Relaxed surfaces of InSc4N5 (R-3m)

Miller indices refer to the conventional cell with roughly a = 3.2 Å, c = 39.0 Å. A slab's termination, or an adsorbate's site, needn't be the most stable one. Unless it was free, the lattice is the bulk crystal's, which may come from another functional.

A (1 0 -1 10) slab (5 In, 25 N and 20 Sc atoms), relaxed in r2SCAN+rVV10:
50
Lattice="3.2049 0 0 0 15.9483 0 0 0 24.0248" pbc="T T F"
In 1.602 4.651 7.425
N 0 6.288 7.41
N 0 3.006 7.493
Sc 1.602 7.902 7.53
Sc 1.602 1.47 7.556
N 0 9.47 7.556
Sc 1.602 11.091 7.584
N 0 12.655 7.585
Sc 1.602 14.257 7.594
N 0 15.825 7.577
N 1.602 1.502 9.736
Sc 0 3.111 9.735
In 0 6.266 9.705
N 1.602 7.929 9.684
Sc 0 9.487 9.749
N 1.602 4.625 9.786
N 1.602 11.081 9.753
Sc 0 12.676 9.775
N 1.602 14.265 9.766
Sc 0 15.862 9.767
Sc 1.602 1.519 12.004
N 0 3.102 12.007
Sc 1.602 4.699 12.002
N 0 6.257 12.038
In 1.602 7.898 12.012
N 0 9.538 11.987
Sc 1.602 11.097 12.023
N 0 12.694 12.018
Sc 1.602 14.277 12.021
N 0 15.872 12.012
Sc 0 3.119 14.25
N 1.602 11.17 14.239
N 1.602 1.53 14.259
N 1.602 4.714 14.271
Sc 0 6.309 14.276
N 1.602 7.866 14.34
In 0 9.53 14.32
Sc 0 12.684 14.289
N 1.602 14.294 14.289
Sc 0 15.882 14.258
Sc 1.602 1.539 16.43
N 0 3.141 16.44
Sc 1.602 4.705 16.441
N 0 15.919 16.448
N 0 6.326 16.468
Sc 1.602 7.893 16.495
N 0 12.789 16.532
Sc 1.602 14.326 16.468
N 0 9.507 16.615
In 1.602 11.144 16.6
